Relaxed structures from a DFT study of C at the Σ7 (111) twist grain boundary in fcc Cu

They can include metastable forms and reference structures, such as a clean host or a free molecule. Learned potentials proposed many of the starting structures, and made any amorphous part.

A periodic cell (CCu273), relaxed in r2SCAN with the first 42 atoms held:
274
Lattice="10.0342 5.7932 0 -10.0342 5.7932 0 0.9193 1.8469 27.0566" pbc="T T T"
Cu -2.649 2.04 0.041
Cu -4.966 2.892 0.038
Cu 1.723 2.892 0.038
Cu -0.711 3.716 0.015
Cu 5.978 3.716 0.015
Cu -7.898 6.226 0.034
Cu -1.209 6.226 0.034
Cu 5.481 6.226 0.034
Cu -5.994 7.833 0.041
Cu 0.696 7.833 0.041
Cu -1.621 8.685 0.038
Cu 2.634 9.509 0.015
Cu -0.296 1.278 0.087
Cu -3.052 4.601 0.088
Cu 3.637 4.601 0.088
Cu -5.489 5.315 0.107
Cu 1.201 5.315 0.107
Cu 7.89 5.315 0.107
Cu -3.64 7.071 0.087
Cu 3.049 7.071 0.087
Cu 0.293 10.394 0.088
Cu 1.228 2.668 24.914
Cu -2.705 5.989 24.91
Cu 3.984 5.988 24.91
Cu -4.551 7.746 24.891
Cu 2.138 7.746 24.891
Cu 8.828 7.746 24.891
Cu -2.117 8.461 24.914
Cu 4.572 8.461 24.914
Cu 0.64 11.782 24.91
Cu 3.565 3.552 24.982
Cu -0.69 4.374 24.962
Cu -5.063 5.232 24.956
Cu 1.626 5.232 24.956
Cu -6.964 6.836 24.963
Cu -0.274 6.836 24.963
Cu 6.415 6.836 24.963
Cu 0.22 9.345 24.982
Cu 6.91 9.345 24.982
Cu -4.034 10.167 24.962
Cu 2.655 10.167 24.962
Cu -1.718 11.024 24.956
Cu 2.634 1.775 2.116
Cu 0.253 2.62 2.11
Cu -2.136 3.423 2.106
Cu 4.553 3.424 2.105
Cu -4.518 4.253 2.13
Cu 2.17 4.253 2.131
Cu -6.937 5.085 2.112
Cu -0.248 5.086 2.113
Cu 6.441 5.087 2.113
Cu -9.313 5.932 2.128
Cu -2.622 5.93 2.127
Cu 4.065 5.931 2.127
Cu -5.019 6.739 2.129
Cu 1.67 6.738 2.13
Cu 8.36 6.739 2.132
Cu -0.709 7.569 2.115
Cu 5.98 7.568 2.118
Cu -3.091 8.415 2.107
Cu 3.599 8.413 2.108
Cu 1.21 9.217 2.105
Cu -1.174 10.048 2.131
Cu 1.203 1.493 4.181
Cu -1.182 2.316 4.179
Cu -3.569 3.139 4.179
Cu 3.118 3.14 4.177
Cu -5.962 3.973 4.176
Cu 0.725 3.974 4.179
Cu -1.665 4.796 4.177
Cu 5.022 4.798 4.174
Cu -4.051 5.626 4.181
Cu 2.637 5.626 4.185
Cu 9.327 5.628 4.187
Cu -6.445 6.451 4.176
Cu 0.245 6.453 4.177
Cu 6.935 6.452 4.184
Cu -2.14 7.288 4.174
Cu 4.549 7.284 4.178
Cu -4.527 8.111 4.173
Cu 2.164 8.109 4.171
Cu -0.224 8.935 4.178
Cu -2.619 9.769 4.177
Cu 1.679 10.591 4.174
Cu -0.23 1.201 6.246
Cu 1.679 2.856 6.239
Cu -0.708 3.683 6.245
Cu -3.097 4.506 6.236
Cu 3.591 4.508 6.239
Cu -5.484 5.336 6.235
Cu 1.201 5.339 6.241
Cu 7.895 5.338 6.245
Cu -7.876 6.164 6.234
Cu -1.185 6.166 6.231
Cu 5.504 6.164 6.238
Cu -3.573 6.996 6.231
Cu 3.116 6.993 6.237
Cu -5.963 7.819 6.234
Cu 0.731 7.821 6.234
Cu 7.418 7.82 6.248
Cu 5.028 8.643 6.237
Cu -1.661 8.651 6.235
Cu -4.054 9.478 6.235
Cu 2.639 9.474 6.233
Cu 0.25 10.304 6.241
Cu 0.244 2.571 8.309
Cu -2.144 3.395 8.313
Cu 4.544 3.392 8.298
Cu -4.53 4.207 8.29
Cu 2.152 4.221 8.297
Cu -6.917 5.046 8.29
Cu -0.231 5.057 8.302
Cu 6.462 5.051 8.301
Cu -2.617 5.876 8.281
Cu 4.071 5.876 8.295
Cu -5.004 6.701 8.29
Cu 1.69 6.708 8.299
Cu 8.374 6.705 8.313
Cu -7.399 7.529 8.291
Cu -0.697 7.534 8.285
Cu 5.983 7.524 8.305
Cu -3.097 8.367 8.291
Cu 3.592 8.36 8.299
Cu 1.207 9.186 8.299
Cu -1.183 10.014 8.303
Cu 0.729 11.671 8.299
Cu -4.046 5.55 10.324
Cu -6.434 6.409 10.34
Cu -2.121 7.249 10.315
Cu -4.531 8.068 10.342
Cu 1.69 10.551 10.348
Cu 1.192 1.462 10.353
Cu -1.192 2.287 10.392
Cu -3.583 3.08 10.377
Cu 3.092 3.101 10.352
Cu 0.716 3.951 10.369
Cu -1.661 4.768 10.362
Cu 5.032 4.76 10.351
Cu 2.641 5.582 10.353
Cu 0.281 6.429 10.357
Cu 6.954 6.414 10.374
Cu 4.538 7.247 10.355
Cu 2.164 8.082 10.377
Cu -0.225 8.891 10.363
Cu -2.617 9.733 10.368
Cu 4.072 9.727 10.362
Cu -0.698 11.371 10.363
Cu -3.491 6.828 12.317
Cu 1.605 2.821 12.446
Cu -3.029 4.403 12.419
Cu 3.614 4.459 12.396
Cu -5.461 5.285 12.44
Cu -7.898 6.164 12.362
Cu -1.12 6.172 12.366
Cu 5.505 6.175 12.377
Cu 3.082 6.912 12.415
Cu 9.754 6.899 12.416
Cu -6.059 7.789 12.4
Cu -1.667 8.632 12.425
Cu -4.039 9.471 12.449
Cu 2.671 9.466 12.449
Cu 0.304 10.228 12.413
Cu -0.678 3.665 12.454
Cu 1.235 5.299 12.462
Cu 7.908 5.296 12.46
Cu 0.741 7.812 12.47
Cu 7.407 7.791 12.479
Cu 4.976 8.619 12.454
C -4.507 7.874 13.529
Cu 0.253 1.682 14.638
Cu 2.599 2.453 14.621
Cu -1.743 3.281 14.59
Cu 0.69 4.107 14.569
Cu -3.654 4.964 14.649
Cu 3.019 5.045 14.629
Cu -5.549 6.599 14.626
Cu 1.169 6.614 14.59
Cu 7.869 6.607 14.594
Cu 3.596 7.501 14.642
Cu -0.701 8.236 14.605
Cu 5.978 8.248 14.606
Cu 1.595 9.087 14.589
Cu -2.654 9.919 14.594
Cu 4.023 9.909 14.578
Cu -0.318 10.79 14.622
Cu -1.219 5.707 14.673
Cu 5.458 5.791 14.699
Cu -3.03 7.434 14.682
Cu -5.143 9.214 14.713
Cu 2.097 11.517 14.672
Cu -0.269 3.031 16.67
Cu 2.128 3.845 16.665
Cu -2.188 4.663 16.697
Cu 4.488 4.707 16.737
Cu -6.473 5.498 16.686
Cu 0.237 5.493 16.681
Cu 6.91 5.501 16.691
Cu -4.087 6.332 16.715
Cu 9.29 6.338 16.683
Cu 2.599 6.359 16.696
Cu -1.677 7.147 16.706
Cu -8.386 7.15 16.697
Cu 4.99 7.181 16.709
Cu -6.009 7.985 16.722
Cu 0.695 7.98 16.685
Cu 7.379 7.98 16.681
Cu -3.614 8.824 16.712
Cu 3.063 8.832 16.681
Cu -1.231 9.626 16.667
Cu 5.455 9.64 16.678
Cu 1.143 10.455 16.695
Cu 1.169 2.741 18.741
Cu -0.74 4.394 18.745
Cu 1.657 5.22 18.746
Cu 8.814 7.707 18.742
Cu -1.694 11.012 18.746
Cu -3.137 3.562 18.751
Cu 3.554 3.567 18.768
Cu 5.947 4.397 18.765
Cu -5.043 5.222 18.758
Cu -2.651 6.046 18.761
Cu 4.033 6.063 18.771
Cu -6.957 6.872 18.762
Cu -0.257 6.87 18.755
Cu 6.425 6.876 18.754
Cu -4.565 7.705 18.769
Cu 2.123 7.711 18.757
Cu -2.175 8.529 18.755
Cu 4.507 8.543 18.753
Cu 0.205 9.352 18.75
Cu 2.596 10.189 18.751
Cu 0.688 11.84 18.751
Cu -1.699 3.28 20.811
Cu 0.695 4.114 20.809
Cu -3.607 4.936 20.821
Cu 3.084 4.939 20.825
Cu -1.218 5.759 20.816
Cu 5.47 5.763 20.822
Cu -5.525 6.596 20.822
Cu 1.169 6.593 20.814
Cu 7.857 6.596 20.81
Cu -3.13 7.419 20.816
Cu 3.558 7.428 20.817
Cu 10.246 7.422 20.804
Cu -7.437 8.25 20.822
Cu -0.745 8.247 20.819
Cu 5.943 8.25 20.818
Cu -5.043 9.075 20.827
Cu 1.643 9.075 20.816
Cu -2.647 9.907 20.816
Cu 4.037 9.91 20.817
Cu -0.262 10.729 20.816
Cu 2.122 11.554 20.818
Cu -0.248 3.008 22.862
Cu 2.133 3.839 22.891
Cu -2.165 4.64 22.886
Cu 4.525 4.641 22.893
Cu 0.215 5.486 22.879
Cu 6.906 5.487 22.88
Cu -4.093 6.315 22.868
Cu 2.597 6.317 22.867
Cu -8.389 7.124 22.869
Cu -1.696 7.123 22.871
Cu 4.992 7.125 22.872
Cu -6.012 7.969 22.888
Cu 0.679 7.968 22.883
Cu 7.369 7.969 22.882
Cu -3.591 8.801 22.868
Cu 3.095 8.803 22.867
Cu -1.21 9.63 22.891
Cu 5.478 9.631 22.891
Cu 1.178 10.434 22.888
Cu 3.558 11.28 22.882
Cu -0.748 12.109 22.864

A periodic cell (CCu273), relaxed in r2SCAN with the first 42 atoms held:
274
Lattice="10.0342 5.7932 0 -10.0342 5.7932 0 0.9193 1.8469 27.0566" pbc="T T T"
Cu -2.649 2.04 0.041
Cu -4.966 2.892 0.038
Cu 1.723 2.892 0.038
Cu -0.711 3.716 0.015
Cu 5.978 3.716 0.015
Cu -7.898 6.226 0.034
Cu -1.209 6.226 0.034
Cu 5.481 6.226 0.034
Cu -5.994 7.833 0.041
Cu 0.696 7.833 0.041
Cu -1.621 8.685 0.038
Cu 2.634 9.509 0.015
Cu -0.296 1.278 0.087
Cu -3.052 4.601 0.088
Cu 3.637 4.601 0.088
Cu -5.489 5.315 0.107
Cu 1.201 5.315 0.107
Cu 7.89 5.315 0.107
Cu -3.64 7.071 0.087
Cu 3.049 7.071 0.087
Cu 0.293 10.394 0.088
Cu 1.228 2.668 24.914
Cu -2.705 5.989 24.91
Cu 3.984 5.988 24.91
Cu -4.551 7.746 24.891
Cu 2.138 7.746 24.891
Cu 8.828 7.746 24.891
Cu -2.117 8.461 24.914
Cu 4.572 8.461 24.914
Cu 0.64 11.782 24.91
Cu 3.565 3.552 24.982
Cu -0.69 4.374 24.962
Cu -5.063 5.232 24.956
Cu 1.626 5.232 24.956
Cu -6.964 6.836 24.963
Cu -0.274 6.836 24.963
Cu 6.415 6.836 24.963
Cu 0.22 9.345 24.982
Cu 6.91 9.345 24.982
Cu -4.034 10.167 24.962
Cu 2.655 10.167 24.962
Cu -1.718 11.024 24.956
Cu 2.631 1.775 2.118
Cu 0.249 2.62 2.11
Cu -2.141 3.423 2.106
Cu 4.549 3.423 2.106
Cu -4.523 4.254 2.131
Cu 2.166 4.254 2.133
Cu -6.941 5.086 2.112
Cu -0.251 5.085 2.112
Cu 6.436 5.085 2.111
Cu -9.317 5.932 2.128
Cu -2.627 5.931 2.126
Cu 4.061 5.931 2.129
Cu -5.023 6.738 2.131
Cu 1.667 6.738 2.131
Cu 8.355 6.738 2.13
Cu -0.713 7.567 2.116
Cu 5.975 7.568 2.115
Cu -3.096 8.413 2.107
Cu 3.594 8.414 2.11
Cu 1.206 9.217 2.106
Cu -1.178 10.047 2.13
Cu 1.196 1.494 4.181
Cu -1.192 2.315 4.176
Cu -3.58 3.137 4.176
Cu 3.111 3.14 4.182
Cu -5.971 3.975 4.179
Cu 0.718 3.973 4.18
Cu -1.674 4.796 4.173
Cu 5.013 4.796 4.175
Cu -4.059 5.625 4.183
Cu 2.629 5.626 4.188
Cu 9.319 5.627 4.183
Cu 6.923 6.45 4.176
Cu -6.452 6.453 4.18
Cu 0.238 6.45 4.179
Cu -2.148 7.285 4.174
Cu 4.54 7.285 4.178
Cu -4.536 8.109 4.176
Cu 2.155 8.11 4.176
Cu -0.232 8.933 4.175
Cu -2.628 9.766 4.173
Cu 1.671 10.592 4.174
Cu -0.241 1.201 6.239
Cu 1.67 2.855 6.245
Cu -0.721 3.681 6.239
Cu -3.109 4.499 6.231
Cu 3.58 4.506 6.245
Cu -5.495 5.34 6.242
Cu 1.193 5.336 6.245
Cu 7.88 5.337 6.233
Cu -7.886 6.166 6.239
Cu -1.197 6.162 6.231
Cu 5.488 6.163 6.236
Cu -3.585 6.991 6.234
Cu 3.104 6.994 6.243
Cu -5.974 7.819 6.245
Cu 0.717 7.818 6.237
Cu 7.401 7.814 6.236
Cu -1.675 8.647 6.228
Cu 5.011 8.646 6.238
Cu -4.067 9.476 6.234
Cu 2.625 9.479 6.237
Cu 0.238 10.303 6.234
Cu 0.228 2.569 8.305
Cu -2.162 3.381 8.297
Cu 4.534 3.39 8.311
Cu -4.546 4.213 8.294
Cu 2.144 4.217 8.31
Cu -0.243 5.049 8.299
Cu -6.926 5.055 8.3
Cu 6.443 5.052 8.29
Cu -2.637 5.859 8.277
Cu 4.052 5.875 8.301
Cu -5.013 6.706 8.308
Cu 1.67 6.707 8.307
Cu 8.355 6.703 8.296
Cu -7.409 7.531 8.308
Cu -0.723 7.527 8.287
Cu 5.96 7.527 8.299
Cu -3.116 8.357 8.284
Cu 3.57 8.365 8.305
Cu 1.19 9.189 8.298
Cu -1.2 10.012 8.284
Cu 0.714 11.671 8.292
Cu -1.678 4.735 10.34
Cu -2.182 7.208 10.307
Cu -0.249 8.889 10.34
Cu -2.646 9.727 10.324
Cu -0.722 11.378 10.336
Cu 1.179 1.461 10.354
Cu -1.213 2.278 10.373
Cu -3.607 3.088 10.369
Cu 3.096 3.095 10.382
Cu 0.709 3.939 10.371
Cu 5.013 4.767 10.355
Cu -4.071 5.557 10.353
Cu 2.62 5.579 10.365
Cu -6.432 6.426 10.372
Cu 0.241 6.419 10.36
Cu 6.926 6.422 10.363
Cu 4.508 7.255 10.355
Cu -4.541 8.073 10.385
Cu 2.134 8.085 10.383
Cu 4.057 9.732 10.366
Cu 1.684 10.564 10.35
Cu -1.202 6.12 12.348
Cu -1.779 8.488 12.325
Cu -0.693 3.658 12.445
Cu -3.068 4.414 12.408
Cu 3.623 4.439 12.415
Cu 7.849 5.314 12.416
Cu -7.88 6.202 12.377
Cu 5.469 6.189 12.375
Cu -3.648 6.865 12.415
Cu 3.049 6.911 12.422
Cu 9.749 6.943 12.397
Cu -4.07 9.456 12.433
Cu 2.66 9.465 12.447
Cu 0.331 10.273 12.384
Cu 1.62 2.836 12.456
Cu -5.495 5.295 12.462
Cu 1.204 5.302 12.456
Cu -5.98 7.806 12.48
Cu 0.712 7.788 12.456
Cu 7.386 7.799 12.47
Cu 4.956 8.618 12.456
C -1.168 9.827 13.517
Cu 0.287 1.722 14.632
Cu 2.646 2.451 14.6
Cu -1.737 3.296 14.59
Cu 0.694 4.125 14.57
Cu -3.636 5 14.627
Cu 3.037 5.013 14.628
Cu -5.481 6.612 14.589
Cu 1.19 6.614 14.59
Cu 7.893 6.628 14.609
Cu 3.62 7.483 14.637
Cu -0.716 8.231 14.6
Cu 5.994 8.236 14.602
Cu -5.105 9.094 14.6
Cu 1.652 9.077 14.62
Cu -2.731 9.923 14.641
Cu 4.06 9.897 14.579
Cu -1.219 5.739 14.673
Cu 5.45 5.749 14.685
Cu -3.105 7.46 14.654
Cu -0.173 10.878 14.741
Cu 2.193 11.536 14.688
Cu -0.263 3.049 16.673
Cu 2.129 3.841 16.658
Cu -2.177 4.673 16.695
Cu 4.511 4.665 16.696
Cu -6.433 5.492 16.694
Cu 0.239 5.507 16.676
Cu 6.921 5.512 16.707
Cu -4.072 6.338 16.696
Cu 2.622 6.343 16.686
Cu 9.31 6.372 16.729
Cu -8.375 7.153 16.69
Cu -1.682 7.161 16.7
Cu 5.011 7.163 16.7
Cu -5.997 7.97 16.682
Cu 0.703 7.982 16.681
Cu 7.395 7.987 16.687
Cu -3.62 8.821 16.696
Cu 3.096 8.824 16.686
Cu -1.21 9.647 16.71
Cu 5.485 9.633 16.672
Cu 1.202 10.464 16.74
Cu 1.176 2.739 18.738
Cu 3.565 3.562 18.745
Cu -0.731 4.402 18.747
Cu 1.661 5.222 18.74
Cu 2.137 7.706 18.747
Cu -3.122 3.567 18.754
Cu 5.957 4.396 18.759
Cu -5.022 5.219 18.754
Cu 4.05 6.049 18.752
Cu -2.642 6.05 18.757
Cu -6.946 6.869 18.752
Cu -0.253 6.876 18.752
Cu 6.437 6.881 18.761
Cu -4.561 7.704 18.753
Cu 8.824 7.72 18.761
Cu -2.17 8.535 18.754
Cu 4.527 8.535 18.751
Cu 0.223 9.353 18.764
Cu 2.625 10.185 18.769
Cu -1.683 11.02 18.765
Cu 0.705 11.842 18.773
Cu -1.69 3.287 20.819
Cu 0.704 4.114 20.806
Cu -3.598 4.939 20.822
Cu 3.09 4.938 20.813
Cu -1.212 5.763 20.816
Cu 5.478 5.762 20.819
Cu -5.518 6.594 20.814
Cu 1.175 6.595 20.811
Cu 7.864 6.599 20.819
Cu -3.125 7.422 20.811
Cu 3.567 7.42 20.808
Cu 10.255 7.423 20.813
Cu -7.428 8.249 20.812
Cu -0.739 8.248 20.822
Cu 5.953 8.253 20.822
Cu -5.037 9.074 20.816
Cu 1.656 9.072 20.821
Cu -2.642 9.908 20.82
Cu 4.053 9.906 20.82
Cu -0.253 10.729 20.828
Cu 2.134 11.552 20.823
Cu -0.243 3.009 22.865
Cu 2.138 3.839 22.888
Cu -2.161 4.643 22.889
Cu 4.527 4.641 22.885
Cu 0.22 5.486 22.876
Cu 6.909 5.487 22.882
Cu -4.09 6.317 22.866
Cu 2.601 6.316 22.864
Cu -8.382 7.125 22.869
Cu -1.694 7.124 22.871
Cu 4.996 7.125 22.87
Cu -6.008 7.969 22.883
Cu 0.683 7.968 22.885
Cu 7.373 7.97 22.885
Cu -3.59 8.801 22.867
Cu 3.102 8.8 22.866
Cu -1.207 9.63 22.894
Cu 5.485 9.632 22.895
Cu 1.184 10.433 22.892
Cu 3.565 11.279 22.881
Cu -0.744 12.109 22.869

A periodic cell (CCu273), relaxed in r2SCAN with the first 42 atoms held:
274
Lattice="10.0342 5.7932 0 -10.0342 5.7932 0 0.9193 1.8469 27.0566" pbc="T T T"
Cu -2.649 2.04 0.041
Cu -4.966 2.892 0.038
Cu 1.723 2.892 0.038
Cu -0.711 3.716 0.015
Cu 5.978 3.716 0.015
Cu -7.898 6.226 0.034
Cu -1.209 6.226 0.034
Cu 5.481 6.226 0.034
Cu -5.994 7.833 0.041
Cu 0.696 7.833 0.041
Cu -1.621 8.685 0.038
Cu 2.634 9.509 0.015
Cu -0.296 1.278 0.087
Cu -3.052 4.601 0.088
Cu 3.637 4.601 0.088
Cu -5.489 5.315 0.107
Cu 1.201 5.315 0.107
Cu 7.89 5.315 0.107
Cu -3.64 7.071 0.087
Cu 3.049 7.071 0.087
Cu 0.293 10.394 0.088
Cu 1.228 2.668 24.914
Cu -2.705 5.989 24.91
Cu 3.984 5.988 24.91
Cu -4.551 7.746 24.891
Cu 2.138 7.746 24.891
Cu 8.828 7.746 24.891
Cu -2.117 8.461 24.914
Cu 4.572 8.461 24.914
Cu 0.64 11.782 24.91
Cu 3.565 3.552 24.982
Cu -0.69 4.374 24.962
Cu -5.063 5.232 24.956
Cu 1.626 5.232 24.956
Cu -6.964 6.836 24.963
Cu -0.274 6.836 24.963
Cu 6.415 6.836 24.963
Cu 0.22 9.345 24.982
Cu 6.91 9.345 24.982
Cu -4.034 10.167 24.962
Cu 2.655 10.167 24.962
Cu -1.718 11.024 24.956
Cu 2.645 1.788 2.118
Cu 0.262 2.634 2.108
Cu -2.128 3.436 2.106
Cu 4.563 3.436 2.105
Cu -4.511 4.267 2.132
Cu 2.18 4.267 2.132
Cu -6.929 5.099 2.113
Cu -0.239 5.098 2.115
Cu 6.45 5.099 2.111
Cu -9.304 5.944 2.125
Cu -2.614 5.943 2.127
Cu 4.074 5.943 2.127
Cu -5.009 6.751 2.129
Cu 1.679 6.751 2.132
Cu 8.368 6.752 2.129
Cu -0.7 7.581 2.118
Cu 5.988 7.582 2.118
Cu -3.082 8.425 2.107
Cu 3.606 8.427 2.108
Cu 1.218 9.229 2.106
Cu -1.164 10.059 2.13
Cu 1.221 1.52 4.176
Cu -1.166 2.343 4.174
Cu -3.554 3.166 4.18
Cu 3.138 3.165 4.179
Cu -5.947 3.999 4.179
Cu 0.743 3.999 4.18
Cu -1.649 4.822 4.178
Cu 5.04 4.822 4.173
Cu -4.033 5.651 4.185
Cu 2.654 5.651 4.187
Cu 9.344 5.653 4.179
Cu -6.424 6.476 4.178
Cu 0.262 6.476 4.183
Cu 6.95 6.478 4.177
Cu -2.122 7.31 4.178
Cu 4.563 7.312 4.177
Cu -4.508 8.133 4.172
Cu 2.179 8.134 4.176
Cu -0.206 8.958 4.179
Cu -2.601 9.792 4.173
Cu 1.696 10.617 4.173
Cu -0.203 1.24 6.233
Cu -2.593 2.064 6.238
Cu 1.709 2.893 6.24
Cu -0.683 3.721 6.241
Cu -3.071 4.545 6.243
Cu 3.618 4.545 6.24
Cu -5.456 5.372 6.242
Cu 1.229 5.374 6.247
Cu 7.919 5.375 6.231
Cu -7.844 6.206 6.229
Cu -1.159 6.201 6.242
Cu 5.527 6.203 6.232
Cu -3.546 7.028 6.238
Cu 3.139 7.031 6.24
Cu -5.932 7.855 6.237
Cu 0.753 7.856 6.245
Cu -1.637 8.684 6.235
Cu 5.05 8.685 6.239
Cu -4.027 9.512 6.23
Cu 2.659 9.515 6.237
Cu 0.275 10.341 6.233
Cu 0.28 2.619 8.299
Cu -2.111 3.441 8.308
Cu 4.583 3.44 8.298
Cu -4.496 4.262 8.306
Cu 2.194 4.265 8.306
Cu -6.877 5.104 8.292
Cu -0.194 5.099 8.307
Cu 6.494 5.099 8.283
Cu -2.583 5.922 8.3
Cu 4.101 5.927 8.291
Cu -4.964 6.751 8.304
Cu 1.717 6.755 8.309
Cu 8.41 6.755 8.29
Cu -7.351 7.582 8.297
Cu -0.673 7.581 8.307
Cu 6.012 7.58 8.297
Cu -3.066 8.406 8.291
Cu 3.616 8.416 8.298
Cu 1.231 9.242 8.307
Cu -1.148 10.061 8.284
Cu 0.775 11.725 8.278
Cu 1.262 1.525 10.339
Cu 5.069 4.822 10.333
Cu 6.992 6.478 10.339
Cu 4.561 7.322 10.342
Cu -2.57 9.779 10.326
Cu 1.751 10.626 10.349
Cu -0.623 11.434 10.311
Cu -1.147 2.34 10.367
Cu -3.542 3.146 10.382
Cu 3.159 3.154 10.371
Cu 0.765 3.996 10.371
Cu -1.615 4.818 10.362
Cu -4.005 5.623 10.36
Cu 2.675 5.637 10.358
Cu -6.37 6.479 10.366
Cu 0.302 6.481 10.376
Cu -2.111 7.301 10.35
Cu -4.489 8.137 10.375
Cu 2.181 8.15 10.376
Cu -0.195 8.958 10.383
Cu 4.108 9.797 10.366
Cu 8.107 5.34 12.337
Cu 5.481 6.293 12.348
Cu -0.166 1.207 12.364
Cu 1.688 2.903 12.445
Cu -2.991 4.505 12.425
Cu 3.665 4.504 12.397
Cu -1.129 6.243 12.39
Cu -7.786 6.266 12.386
Cu -3.564 6.971 12.393
Cu 3.087 6.982 12.395
Cu -1.64 8.655 12.43
Cu 5.017 8.706 12.446
Cu -3.975 9.507 12.43
Cu 0.408 10.314 12.414
Cu -0.652 3.722 12.453
Cu -5.413 5.35 12.463
Cu 1.255 5.342 12.464
Cu -5.911 7.865 12.474
Cu 0.756 7.86 12.482
Cu 7.463 7.865 12.459
Cu 2.707 9.521 12.456
C 6.624 5.297 13.514
Cu 2.592 2.373 14.6
Cu -1.777 3.229 14.585
Cu 0.647 4.054 14.569
Cu -3.708 4.936 14.635
Cu 2.948 4.926 14.626
Cu 7.811 6.541 14.583
Cu -5.553 6.576 14.594
Cu 1.133 6.564 14.59
Cu -0.742 8.136 14.613
Cu 5.921 8.222 14.628
Cu -5.126 9.039 14.604
Cu 1.562 9.049 14.582
Cu 3.996 9.884 14.577
Cu -0.326 10.717 14.648
Cu 0.203 1.621 14.654
Cu -1.284 5.644 14.656
Cu -3.13 7.381 14.672
Cu 3.519 7.471 14.662
Cu -2.637 9.768 14.655
Cu 2.059 11.467 14.655
Cu 5.274 5.749 14.759
Cu -0.315 2.984 16.672
Cu 2.072 3.778 16.669
Cu -2.229 4.621 16.693
Cu 4.441 4.607 16.733
Cu 0.191 5.45 16.666
Cu 6.863 5.447 16.714
Cu -6.506 5.462 16.678
Cu -4.129 6.288 16.698
Cu 2.577 6.288 16.681
Cu 9.249 6.288 16.689
Cu -8.424 7.102 16.694
Cu -1.723 7.102 16.699
Cu 4.944 7.136 16.741
Cu -6.037 7.933 16.687
Cu 0.675 7.929 16.683
Cu 7.344 7.931 16.678
Cu -3.657 8.763 16.707
Cu 3.035 8.799 16.687
Cu -1.245 9.57 16.699
Cu 5.422 9.596 16.686
Cu 1.122 10.415 16.7
Cu 1.134 2.698 18.744
Cu -0.77 4.357 18.742
Cu 1.626 5.182 18.738
Cu -0.288 6.836 18.745
Cu 2.106 7.668 18.747
Cu 8.785 7.669 18.745
Cu -3.162 3.526 18.751
Cu 3.518 3.518 18.766
Cu 5.917 4.354 18.767
Cu -5.071 5.187 18.753
Cu -2.682 6.011 18.754
Cu 4.008 6.011 18.772
Cu -6.985 6.836 18.753
Cu 6.4 6.84 18.763
Cu -4.598 7.665 18.759
Cu -2.204 8.492 18.76
Cu 4.481 8.508 18.767
Cu 0.19 9.313 18.759
Cu 2.574 10.156 18.754
Cu -1.721 10.974 18.754
Cu 0.661 11.802 18.754
Cu -1.717 3.255 20.813
Cu 0.677 4.089 20.806
Cu -3.625 4.913 20.817
Cu 3.063 4.91 20.822
Cu -1.238 5.735 20.811
Cu 5.452 5.736 20.826
Cu -5.546 6.571 20.817
Cu 1.149 6.57 20.807
Cu 7.839 6.571 20.816
Cu -3.151 7.395 20.813
Cu 3.541 7.397 20.817
Cu 10.227 7.394 20.807
Cu -7.46 8.22 20.821
Cu -0.763 8.221 20.819
Cu 5.926 8.226 20.823
Cu -5.064 9.047 20.823
Cu 1.631 9.046 20.818
Cu -2.666 9.881 20.82
Cu 4.021 9.888 20.82
Cu -0.28 10.703 20.819
Cu 2.104 11.529 20.818
Cu -0.258 2.995 22.86
Cu 2.123 3.824 22.89
Cu -2.175 4.628 22.885
Cu 4.514 4.628 22.891
Cu 0.206 5.473 22.876
Cu 6.897 5.473 22.882
Cu -4.103 6.303 22.867
Cu 2.585 6.302 22.865
Cu -8.399 7.11 22.871
Cu -1.707 7.11 22.868
Cu 4.983 7.111 22.875
Cu -6.023 7.956 22.886
Cu 0.669 7.955 22.884
Cu 7.36 7.956 22.886
Cu -3.602 8.788 22.866
Cu 3.088 8.789 22.867
Cu -1.219 9.617 22.892
Cu 5.47 9.62 22.891
Cu 1.169 10.42 22.887
Cu 3.549 11.268 22.883
Cu -0.757 12.095 22.867
